Relaxed structures: AlAs0.6875Sb0.3125/GaAs0.875Sb0.125 on AlAs0.875Sb0.125(001)

Each layer is strained to the substrate's lattice, and an alloy is one quasirandom cell.

Bulk AlAs0.6875Sb0.3125, strained in its (001) plane (16 Al, 11 As and 5 Sb atoms), relaxed in r2SCAN+rVV10:
32
Lattice="8.1006 0 0 0 8.1006 0 0 0 11.8154" pbc="T T T"
Al 0.119 0.099 0.753
Al 0.006 3.957 0.829
Al 4.053 4.043 0.928
Al 3.92 8.099 0.857
As 1.991 0.013 2.318
Sb 6.096 0.008 2.287
As 2.004 4.035 2.303
As 6.102 4.032 2.307
Al 2.021 2.017 3.723
Al 2.006 6.082 3.707
Al 6.076 2.111 3.825
Al 6.09 5.981 3.807
As 0.032 2.02 5.168
As 4.015 2.021 5.165
As 0.033 6.08 5.172
As 4.016 6.079 5.168
Al 0.104 4.048 6.534
Al 0.008 0.003 6.596
Al 4.043 0.018 6.612
Al 3.94 4.035 6.552
As 2.012 0.023 8.035
As 6.091 0.035 8.024
As 2.009 4.024 8.036
Sb 6.085 4.032 8.049
Al 2.02 6.062 9.39
Al 1.94 2.036 9.491
Al 6.076 6.192 9.503
Al 6.182 1.925 9.604
As 0.048 2.036 11.076
Sb 4.024 2.032 11.076
Sb 0.037 6.069 11.076
Sb 4.01 6.062 11.076

A superlattice of the two layers (24 Al, 39 As, 24 Ga and 9 Sb atoms), relaxed in r2SCAN:
96
Lattice="8.1006 0 0 0 8.1006 0 0 0 34.7962" pbc="T T T"
Al 3.93 0 0.751
Al 4.042 4.056 0.828
Al 0.117 8.086 0.779
Al 0.007 4.067 0.853
As 2.033 4.062 2.273
As 6.066 4.062 2.267
As 2.034 8.093 2.277
Sb 6.064 8.092 2.256
Al 2.027 2.019 3.67
Al 2.039 6.086 3.699
Al 6.071 2.119 3.769
Al 6.061 5.984 3.798
As 0.032 2.023 5.12
As 4.015 2.023 5.131
As 0.033 6.082 5.135
As 4.016 6.08 5.189
Al 0.101 4.048 6.503
Al 3.941 4.024 6.545
Al 0.008 0.006 6.565
Al 4.042 0.03 6.604
As 2.006 0.025 8.021
As 6.096 0.04 8.011
As 2.001 4.02 8.02
Sb 6.09 4.03 8.039
Al 2.018 6.06 9.38
Al 1.939 2.036 9.485
Al 6.075 6.197 9.493
Al 6.186 1.924 9.6
As 0.049 2.033 11.075
Sb 4.025 2.028 11.075
Sb 0.035 6.069 11.073
Sb 4.01 6.063 11.075
Al 0.118 0.1 12.572
Al 0.005 3.954 12.644
Al 4.055 4.041 12.747
Al 3.917 8.099 12.682
As 1.985 0.018 14.145
Sb 6.098 0.011 14.118
As 2.002 4.029 14.123
As 6.106 4.023 14.13
Al 1.997 6.077 15.524
Al 2.02 2.019 15.563
Al 6.101 5.974 15.628
Al 6.078 2.112 15.667
As 0.035 2.027 17.02
As 4.013 2.025 17.005
As 0.036 6.069 17.009
As 4.014 6.07 16.954
Ga 0.114 4.051 18.406
Ga 3.937 4.062 18.377
Ga 0.005 8.096 18.444
Ga 4.044 8.084 18.42
As 2.035 4.057 19.901
Sb 6.066 4.059 19.856
As 2.033 8.091 19.858
As 6.067 8.091 19.855
Ga 6.061 1.94 21.34
Ga 2.039 2.01 21.282
Ga 2.027 6.088 21.304
Ga 6.072 6.162 21.366
As 0.011 2.006 22.689
As 4.039 2.003 22.741
As 0.012 6.093 22.74
As 4.038 6.096 22.75
Ga 0.012 0.025 24.127
Ga 0.001 4.023 24.106
Ga 4.051 4.048 24.14
Ga 4.038 0.001 24.172
As 2.004 0.019 25.543
As 6.096 0.017 25.544
As 2.008 4.031 25.543
As 6.095 4.03 25.542
Ga 1.943 6.091 26.903
Ga 6.167 6.076 26.918
Ga 2.02 2.008 26.982
Ga 6.08 2.021 26.997
As 0.011 2.006 28.407
As 4.038 1.995 28.411
As 0.015 6.096 28.402
Sb 4.044 6.09 28.414
Ga 0.068 4.048 29.772
Ga 0.003 0.006 29.873
Ga 3.965 3.948 29.86
Ga 4.051 0.085 29.96
As 2.005 0.022 31.334
As 1.995 4.031 31.28
Sb 6.09 4.035 31.331
As 6.096 0.027 31.352
Ga 1.996 2.052 32.742
Ga 2.022 6.054 32.702
Ga 6.075 6.163 32.82
Ga 6.101 1.949 32.866
As 0.039 2.035 34.242
As 4.009 2.038 34.186
As 0.037 6.068 34.183
As 4.01 6.069 34.175
